Relaxed structures from a DFT study of these cases:
- SiH3Cl adsorbed on bare Si0.5Ge0.5(100), with buckled dimers (p(2×2))
- the reaction SiH3Cl → SiH3* + Cl* on bare Si0.5Ge0.5(100), with buckled dimers (p(2×2))

They can include metastable forms and reference structures, such as a clean host or a free molecule. Learned potentials proposed many of the starting structures, and made any amorphous part.

A slab (ClGe28H19Si29), relaxed in r2SCAN+rVV10 with the first 32 atoms held:
77
Lattice="11.0667 0 0 0 11.0667 0 0 0 27.5" pbc="T T F"
H 3.598 0.842 6.015
H 9.121 0.841 6.006
H 4.704 1.916 6.021
H 10.257 1.954 6.036
H 0.807 3.582 6.037
H 6.372 3.599 6.017
H 1.93 4.685 6.029
H 7.483 4.721 6.046
H 9.133 6.326 6.044
H 3.584 6.371 6
H 4.724 7.488 6.036
H 10.237 7.505 6.044
H 0.831 9.102 6.049
H 6.342 9.119 6.042
H 1.928 10.234 6.017
H 7.467 10.225 6.018
Ge 2.767 0 6.959
Ge 8.3 0 6.959
Si 0 2.767 6.959
Ge 5.533 2.767 6.959
Ge 2.767 5.533 6.959
Si 8.3 5.533 6.959
Si 0 8.3 6.959
Si 5.533 8.3 6.959
Si 1.383 1.383 8.343
Ge 6.917 1.383 8.343
Si 4.15 4.15 8.343
Ge 9.683 4.15 8.343
Si 1.383 6.917 8.343
Si 6.917 6.917 8.343
Ge 4.15 9.683 8.343
Ge 9.683 9.683 8.343
Si 2.71 2.827 9.67
Si 0.043 5.523 9.702
Ge 5.544 5.521 9.721
Ge 2.771 8.253 9.742
Si 8.241 8.325 9.685
Si 5.539 11.063 9.717
Ge 0.007 0.03 9.763
Ge 8.349 2.717 9.789
Ge 4.104 1.416 10.979
Ge 9.648 6.922 10.971
Si 1.426 9.689 11.049
Si 1.349 4.139 11.137
Si 6.958 4.152 11.053
Si 9.732 1.374 11.241
Ge 4.18 6.893 11.231
Ge 6.886 9.682 11.174
Ge 5.557 2.78 12.392
Si 8.285 5.552 12.352
Ge 0 8.32 12.384
Si 2.78 11.061 12.353
Si 0.047 2.753 12.58
Ge 2.734 5.47 12.626
Si 5.534 8.302 12.64
Ge 8.344 11.043 12.652
Si 1.496 1.32 13.847
Si 4.035 9.723 13.834
Ge 9.6 4.178 13.867
Si 7.015 6.88 13.853
Ge 6.946 1.514 13.985
Ge 4.066 3.953 14.043
Ge 1.436 7.053 14.006
Si 9.643 9.499 13.98
Si 6.18 4.832 14.624
Si 0.652 10.343 14.592
Si 10.378 6.274 14.666
Si 4.894 0.605 14.788
Ge 7.872 3.3 15.508
Ge 8.657 7.808 15.473
Ge 2.387 8.854 15.47
Ge 3.117 2.171 15.559
H 8.341 0.02 16.378
Cl 5.578 10.51 17.076
Si 7.544 11.025 17.618
H 7.456 1.26 18.304
H 7.981 9.945 18.521

A slab (ClGe28H19Si29), relaxed in r2SCAN+rVV10 with the first 32 atoms held:
77
Lattice="11.0667 0 0 0 11.0667 0 0 0 27.5" pbc="T T F"
H 3.598 0.842 6.015
H 9.121 0.841 6.006
H 4.704 1.916 6.021
H 10.257 1.954 6.036
H 0.807 3.582 6.037
H 6.372 3.599 6.017
H 1.93 4.685 6.029
H 7.483 4.721 6.046
H 9.133 6.326 6.044
H 3.584 6.371 6
H 4.724 7.488 6.036
H 10.237 7.505 6.044
H 0.831 9.102 6.049
H 6.342 9.119 6.042
H 1.928 10.234 6.017
H 7.467 10.225 6.018
Ge 2.767 0 6.959
Ge 8.3 0 6.959
Si 0 2.767 6.959
Ge 5.533 2.767 6.959
Ge 2.767 5.533 6.959
Si 8.3 5.533 6.959
Si 0 8.3 6.959
Si 5.533 8.3 6.959
Si 1.383 1.383 8.343
Ge 6.917 1.383 8.343
Si 4.15 4.15 8.343
Ge 9.683 4.15 8.343
Si 1.383 6.917 8.343
Si 6.917 6.917 8.343
Ge 4.15 9.683 8.343
Ge 9.683 9.683 8.343
Si 2.712 2.822 9.67
Si 0.043 5.531 9.705
Ge 5.549 5.514 9.73
Ge 2.775 8.253 9.739
Si 8.246 8.321 9.689
Si 5.538 11.052 9.71
Ge 11.065 0.042 9.76
Ge 8.345 2.724 9.788
Ge 4.115 1.407 10.975
Ge 9.629 6.903 10.992
Si 1.416 9.69 11.029
Si 1.356 4.149 11.129
Si 6.955 4.136 11.073
Si 9.724 1.388 11.24
Ge 4.183 6.902 11.233
Ge 6.886 9.681 11.167
Si 2.76 11.061 12.334
Ge 5.507 2.784 12.4
Si 8.259 5.553 12.391
Ge 11.064 8.341 12.372
Ge 8.307 0.008 12.639
Si 0.026 2.796 12.568
Ge 2.764 5.451 12.622
Si 5.571 8.279 12.647
Si 1.509 1.396 13.81
Si 4.12 9.775 13.802
Ge 9.573 4.166 13.91
Si 7.008 6.844 13.898
Ge 6.97 1.555 14.029
Ge 4.176 4.013 14.021
Ge 1.359 6.969 13.952
Si 9.595 9.516 13.952
Si 4.847 0.757 14.648
Si 0.517 10.507 14.555
Si 10.291 6.277 14.683
Si 6.076 5.027 15.101
Ge 2.28 8.925 15.111
Ge 3.126 2.255 15.507
Ge 8.628 7.858 15.483
Ge 7.871 3.307 15.58
Cl 5.472 5.73 16.984
Si 2.54 8.799 17.47
H 3.654 7.894 17.822
H 1.265 8.308 18.049
H 2.818 10.173 17.959

A slab (ClGe28H19Si29), relaxed in r2SCAN+rVV10 with the first 32 atoms held:
77
Lattice="11.0667 0 0 0 11.0667 0 0 0 27.5" pbc="T T F"
H 3.598 0.842 6.015
H 9.121 0.841 6.006
H 4.704 1.916 6.021
H 10.257 1.954 6.036
H 0.807 3.582 6.037
H 6.372 3.599 6.017
H 1.93 4.685 6.029
H 7.483 4.721 6.046
H 9.133 6.326 6.044
H 3.584 6.371 6
H 4.724 7.488 6.036
H 10.237 7.505 6.044
H 0.831 9.102 6.049
H 6.342 9.119 6.042
H 1.928 10.234 6.017
H 7.467 10.225 6.018
Ge 2.767 0 6.959
Ge 8.3 0 6.959
Si 0 2.767 6.959
Ge 5.533 2.767 6.959
Ge 2.767 5.533 6.959
Si 8.3 5.533 6.959
Si 0 8.3 6.959
Si 5.533 8.3 6.959
Si 1.383 1.383 8.343
Ge 6.917 1.383 8.343
Si 4.15 4.15 8.343
Ge 9.683 4.15 8.343
Si 1.383 6.917 8.343
Si 6.917 6.917 8.343
Ge 4.15 9.683 8.343
Ge 9.683 9.683 8.343
Si 2.71 2.829 9.673
Si 0.042 5.523 9.701
Ge 5.544 5.519 9.722
Ge 2.772 8.254 9.739
Si 8.243 8.324 9.688
Si 5.54 11.062 9.717
Ge 0.008 0.03 9.763
Ge 8.35 2.716 9.786
Ge 4.091 1.4 10.981
Ge 9.644 6.911 10.974
Si 1.414 9.673 11.046
Si 1.353 4.149 11.139
Si 6.952 4.138 11.052
Si 9.734 1.38 11.238
Ge 4.186 6.904 11.229
Ge 6.889 9.687 11.177
Ge 5.531 2.778 12.398
Si 8.275 5.538 12.352
Ge 11.044 8.319 12.382
Si 2.76 11.049 12.353
Si 0.045 2.765 12.574
Ge 2.724 5.506 12.625
Si 5.535 8.314 12.645
Ge 8.344 11.055 12.651
Si 1.501 1.332 13.821
Ge 9.615 4.197 13.866
Si 7.027 6.892 13.853
Si 4.045 9.737 13.858
Ge 6.976 1.528 14.017
Ge 4.072 4.003 14.036
Ge 1.453 7.104 14.015
Si 9.668 9.514 13.956
Si 4.847 0.708 14.631
Si 10.399 6.301 14.641
Si 6.192 4.855 14.651
Si 0.607 10.436 14.741
Ge 3.117 2.201 15.505
Ge 7.9 3.319 15.523
Ge 8.683 7.821 15.459
Ge 2.395 8.885 15.529
H 8.229 0.002 16.372
Cl 11.01 0.488 17.048
Si 9.033 0.04 17.608
H 9.082 9.808 18.302
H 8.638 1.143 18.505

A slab (ClGe28H19Si29), relaxed in r2SCAN+rVV10 with the first 32 atoms held:
77
Lattice="11.0667 0 0 0 11.0667 0 0 0 27.5" pbc="T T F"
H 3.598 0.842 6.015
H 9.121 0.841 6.006
H 4.704 1.916 6.021
H 10.257 1.954 6.036
H 0.807 3.582 6.037
H 6.372 3.599 6.017
H 1.93 4.685 6.029
H 7.483 4.721 6.046
H 9.133 6.326 6.044
H 3.584 6.371 6
H 4.724 7.488 6.036
H 10.237 7.505 6.044
H 0.831 9.102 6.049
H 6.342 9.119 6.042
H 1.928 10.234 6.017
H 7.467 10.225 6.018
Ge 2.767 0 6.959
Ge 8.3 0 6.959
Si 0 2.767 6.959
Ge 5.533 2.767 6.959
Ge 2.767 5.533 6.959
Si 8.3 5.533 6.959
Si 0 8.3 6.959
Si 5.533 8.3 6.959
Si 1.383 1.383 8.343
Ge 6.917 1.383 8.343
Si 4.15 4.15 8.343
Ge 9.683 4.15 8.343
Si 1.383 6.917 8.343
Si 6.917 6.917 8.343
Ge 4.15 9.683 8.343
Ge 9.683 9.683 8.343
Si 5.54 0.001 9.72
Si 2.715 2.824 9.675
Si 0.04 5.516 9.695
Ge 5.535 5.528 9.72
Ge 2.766 8.262 9.741
Si 8.244 8.319 9.685
Ge 0.013 0.027 9.771
Ge 8.352 2.716 9.785
Ge 4.083 1.392 11
Si 6.955 4.152 11.036
Ge 9.664 6.921 10.969
Si 1.346 4.139 11.13
Si 1.421 9.676 11.068
Si 9.731 1.38 11.244
Ge 4.174 6.908 11.229
Ge 6.892 9.688 11.165
Si 8.274 5.553 12.33
Ge 5.556 2.79 12.384
Ge 11.027 8.331 12.387
Si 2.751 11.063 12.396
Si 0.07 2.735 12.584
Ge 2.69 5.513 12.61
Si 5.524 8.335 12.632
Ge 8.376 11.014 12.648
Ge 9.675 4.243 13.82
Si 7.041 6.944 13.824
Si 1.468 1.281 13.879
Si 4.018 9.702 13.891
Ge 6.9 1.411 13.97
Ge 4.02 3.984 14.001
Ge 1.437 7.11 14.013
Si 9.73 9.529 13.975
Si 6.057 4.986 14.595
Si 4.758 0.678 14.666
Si 10.377 6.356 14.667
Ge 7.787 3.372 15.147
Si 0.509 10.533 15.056
Ge 3.08 2.226 15.522
Ge 8.66 7.876 15.473
Ge 2.358 8.868 15.537
Cl 10.945 0.163 16.935
Si 8.139 3.297 17.498
H 9.346 2.5 17.806
H 8.325 4.699 17.945
H 6.942 2.713 18.151

A slab (ClGe28H19Si29), relaxed in r2SCAN+rVV10 with the first 32 atoms held:
77
Lattice="11.0667 0 0 0 11.0667 0 0 0 27.5" pbc="T T F"
H 3.598 0.842 6.015
H 9.121 0.841 6.006
H 4.704 1.916 6.021
H 10.257 1.954 6.036
H 0.807 3.582 6.037
H 6.372 3.599 6.017
H 1.93 4.685 6.029
H 7.483 4.721 6.046
H 9.133 6.326 6.044
H 3.584 6.371 6
H 4.724 7.488 6.036
H 10.237 7.505 6.044
H 0.831 9.102 6.049
H 6.342 9.119 6.042
H 1.928 10.234 6.017
H 7.467 10.225 6.018
Ge 2.767 0 6.959
Ge 8.3 0 6.959
Si 0 2.767 6.959
Ge 5.533 2.767 6.959
Ge 2.767 5.533 6.959
Si 8.3 5.533 6.959
Si 0 8.3 6.959
Si 5.533 8.3 6.959
Si 1.383 1.383 8.343
Ge 6.917 1.383 8.343
Si 4.15 4.15 8.343
Ge 9.683 4.15 8.343
Si 1.383 6.917 8.343
Si 6.917 6.917 8.343
Ge 4.15 9.683 8.343
Ge 9.683 9.683 8.343
Si 2.707 2.829 9.669
Si 0.035 5.53 9.709
Ge 5.546 5.51 9.729
Ge 2.769 8.261 9.739
Si 8.245 8.319 9.686
Si 5.548 11.052 9.712
Ge 0.009 0.04 9.758
Ge 8.342 2.721 9.79
Ge 4.097 1.395 10.958
Ge 9.638 6.922 10.991
Si 1.4 9.677 11.043
Si 1.351 4.145 11.14
Si 6.965 4.149 11.081
Si 9.732 1.383 11.231
Ge 4.182 6.9 11.219
Ge 6.896 9.677 11.177
Si 2.774 11.049 12.33
Ge 5.518 2.754 12.39
Si 8.296 5.536 12.392
Ge 0.012 8.313 12.388
Si 0.005 2.795 12.578
Ge 2.694 5.536 12.617
Si 5.557 8.279 12.637
Ge 8.378 11.027 12.643
Si 1.422 1.294 13.774
Si 4.034 9.679 13.823
Ge 9.628 4.25 13.902
Si 7.063 6.914 13.901
Ge 7.032 1.525 14.001
Ge 4.148 4.105 13.978
Ge 1.34 7.059 13.99
Si 9.654 9.481 13.996
Si 4.989 0.558 14.617
Si 0.657 10.309 14.607
Si 6.288 4.864 14.669
Ge 3.226 2.148 15.138
Si 10.516 6.121 15.126
Ge 7.943 3.285 15.533
Ge 8.699 7.823 15.535
Ge 2.384 8.818 15.47
Cl 0.088 5.409 16.995
Si 2.698 2.342 17.455
H 1.223 2.367 17.59
H 3.295 3.58 18.009
H 3.247 1.155 18.157

A slab (ClGe28H19Si29), relaxed in r2SCAN+rVV10 with the first 32 atoms held:
77
Lattice="11.0667 0 0 0 11.0667 0 0 0 27.5" pbc="T T F"
H 3.598 0.842 6.015
H 9.121 0.841 6.006
H 4.704 1.916 6.021
H 10.257 1.954 6.036
H 0.807 3.582 6.037
H 6.372 3.599 6.017
H 1.93 4.685 6.029
H 7.483 4.721 6.046
H 9.133 6.326 6.044
H 3.584 6.371 6
H 4.724 7.488 6.036
H 10.237 7.505 6.044
H 0.831 9.102 6.049
H 6.342 9.119 6.042
H 1.928 10.234 6.017
H 7.467 10.225 6.018
Ge 2.767 0 6.959
Ge 8.3 0 6.959
Si 0 2.767 6.959
Ge 5.533 2.767 6.959
Ge 2.767 5.533 6.959
Si 8.3 5.533 6.959
Si 0 8.3 6.959
Si 5.533 8.3 6.959
Si 1.383 1.383 8.343
Ge 6.917 1.383 8.343
Si 4.15 4.15 8.343
Ge 9.683 4.15 8.343
Si 1.383 6.917 8.343
Si 6.917 6.917 8.343
Ge 4.15 9.683 8.343
Ge 9.683 9.683 8.343
Si 2.711 2.827 9.674
Si 0.043 5.525 9.702
Ge 5.545 5.517 9.722
Ge 2.772 8.254 9.74
Si 8.241 8.326 9.688
Si 5.54 11.058 9.715
Ge 0.006 0.033 9.764
Ge 8.35 2.717 9.786
Ge 4.095 1.396 10.979
Ge 9.637 6.908 10.973
Si 1.415 9.678 11.045
Si 1.352 4.147 11.139
Si 6.949 4.133 11.054
Si 9.734 1.383 11.241
Ge 4.186 6.904 11.227
Ge 6.892 9.692 11.178
Ge 5.525 2.769 12.391
Si 8.27 5.538 12.352
Ge 11.045 8.325 12.38
Si 2.762 11.049 12.357
Si 0.036 2.773 12.581
Ge 2.73 5.497 12.621
Si 5.544 8.309 12.64
Ge 8.339 0.002 12.657
Si 1.494 1.345 13.838
Si 7.04 6.893 13.84
Si 4.058 9.733 13.849
Ge 9.597 4.198 13.882
Ge 6.981 1.551 14.031
Ge 4.106 3.993 13.996
Ge 1.438 7.084 14
Si 9.65 9.528 13.982
Si 4.861 0.705 14.625
Si 10.376 6.306 14.647
Si 0.654 10.377 14.612
Si 6.154 4.935 14.789
Ge 3.141 2.205 15.496
Ge 8.664 7.834 15.468
Ge 2.393 8.876 15.479
Ge 7.898 3.325 15.579
H 2.741 5.53 16.376
Cl 5.501 6.099 17.085
Si 3.536 5.574 17.618
H 3.622 4.264 18.287
H 3.095 6.644 18.533

A slab (ClGe28H19Si29), relaxed in r2SCAN+rVV10 with the first 32 atoms held:
77
Lattice="11.0667 0 0 0 11.0667 0 0 0 27.5" pbc="T T F"
H 3.598 0.842 6.015
H 9.121 0.841 6.005
H 4.704 1.916 6.021
H 10.257 1.954 6.036
H 0.807 3.582 6.037
H 6.372 3.599 6.017
H 1.93 4.685 6.029
H 7.483 4.721 6.046
H 9.133 6.326 6.044
H 3.584 6.371 6
H 4.724 7.489 6.036
H 10.237 7.505 6.044
H 0.831 9.102 6.049
H 6.342 9.119 6.042
H 1.928 10.234 6.017
H 7.467 10.225 6.018
Ge 2.767 0 6.959
Ge 8.3 0 6.959
Si 0 2.767 6.959
Ge 5.533 2.767 6.959
Ge 2.767 5.533 6.959
Si 8.3 5.533 6.959
Si 0 8.3 6.959
Si 5.533 8.3 6.959
Si 1.383 1.383 8.343
Ge 6.917 1.383 8.343
Si 4.15 4.15 8.343
Ge 9.683 4.15 8.343
Si 1.383 6.917 8.343
Si 6.917 6.917 8.343
Ge 4.15 9.683 8.343
Ge 9.683 9.683 8.343
Si 2.709 2.826 9.671
Si 0.044 5.524 9.701
Ge 5.545 5.521 9.72
Ge 2.772 8.255 9.742
Si 8.241 8.324 9.686
Si 5.538 11.063 9.718
Ge 0.009 0.031 9.765
Ge 8.349 2.717 9.788
Ge 4.105 1.419 10.982
Ge 9.653 6.924 10.972
Si 1.347 4.138 11.137
Si 6.963 4.156 11.051
Si 1.433 9.694 11.051
Si 9.729 1.373 11.241
Ge 4.179 6.893 11.23
Ge 6.883 9.679 11.174
Ge 5.562 2.785 12.39
Si 8.295 5.549 12.355
Ge 0.002 8.328 12.381
Si 2.786 11.063 12.364
Si 0.041 2.754 12.58
Ge 2.733 5.47 12.623
Si 5.535 8.296 12.643
Ge 8.335 11.044 12.649
Si 1.493 1.328 13.847
Ge 9.588 4.158 13.881
Si 7.021 6.872 13.853
Si 4.03 9.706 13.851
Ge 6.93 1.506 13.982
Ge 4.066 3.958 14.041
Ge 1.417 7.043 13.996
Si 9.639 9.504 13.975
Si 6.185 4.82 14.626
Si 0.637 10.359 14.59
Si 10.367 6.255 14.667
Si 4.878 0.596 14.788
Ge 7.862 3.27 15.524
Ge 8.665 7.81 15.469
Ge 2.352 8.852 15.461
Ge 3.113 2.176 15.553
H 5.42 8.079 16.329
Cl 5.744 10.85 17.157
Si 5.478 8.811 17.608
H 6.662 8.452 18.412
H 4.229 8.714 18.384

A slab (ClGe28H19Si29), relaxed in r2SCAN+rVV10 with the first 32 atoms held:
77
Lattice="11.0667 0 0 0 11.0667 0 0 0 27.5" pbc="T T F"
H 3.598 0.842 6.015
H 9.121 0.841 6.005
H 4.704 1.916 6.021
H 10.257 1.954 6.036
H 0.807 3.582 6.037
H 6.372 3.599 6.016
H 1.93 4.685 6.029
H 7.483 4.721 6.046
H 9.133 6.326 6.044
H 3.584 6.371 6
H 4.724 7.488 6.036
H 10.237 7.505 6.044
H 0.831 9.102 6.049
H 6.342 9.119 6.042
H 1.928 10.234 6.016
H 7.467 10.225 6.018
Ge 2.767 0 6.959
Ge 8.3 0 6.959
Si 0 2.767 6.959
Ge 5.533 2.767 6.959
Ge 2.767 5.533 6.959
Si 8.3 5.533 6.959
Si 0 8.3 6.959
Si 5.533 8.3 6.959
Si 1.383 1.383 8.343
Ge 6.917 1.383 8.343
Si 4.15 4.15 8.343
Ge 9.683 4.15 8.343
Si 1.383 6.917 8.343
Si 6.917 6.917 8.343
Ge 4.15 9.683 8.343
Ge 9.683 9.683 8.343
Si 2.712 2.82 9.671
Si 0.043 5.53 9.706
Ge 5.55 5.514 9.729
Ge 2.775 8.252 9.738
Si 8.247 8.321 9.689
Si 5.539 11.052 9.712
Ge 11.064 0.043 9.759
Ge 8.345 2.724 9.788
Ge 4.117 1.409 10.978
Ge 9.63 6.901 10.993
Si 1.417 9.692 11.023
Si 1.353 4.144 11.13
Si 6.956 4.136 11.072
Si 9.724 1.388 11.242
Ge 4.184 6.9 11.231
Ge 6.89 9.683 11.168
Si 2.762 11.058 12.332
Ge 5.511 2.785 12.402
Si 8.262 5.549 12.39
Ge 0 8.343 12.366
Ge 8.309 0.012 12.646
Si 0.024 2.792 12.574
Ge 2.763 5.447 12.617
Si 5.574 8.279 12.641
Si 1.51 1.386 13.813
Si 4.121 9.768 13.794
Ge 9.567 4.162 13.918
Si 7.01 6.844 13.891
Ge 1.36 6.967 13.939
Ge 6.968 1.559 14.037
Ge 4.174 4.012 14.017
Si 9.602 9.515 13.954
Si 4.846 0.749 14.645
Si 0.529 10.494 14.57
Si 10.293 6.274 14.676
Si 6.061 5.043 15.099
Ge 2.297 8.905 15.113
Ge 3.129 2.249 15.502
Ge 8.63 7.855 15.477
Ge 7.857 3.318 15.598
Cl 5.417 5.799 16.954
Si 2.688 8.626 17.45
H 4.105 8.948 17.74
H 2.38 7.228 17.831
H 1.8 9.555 18.192
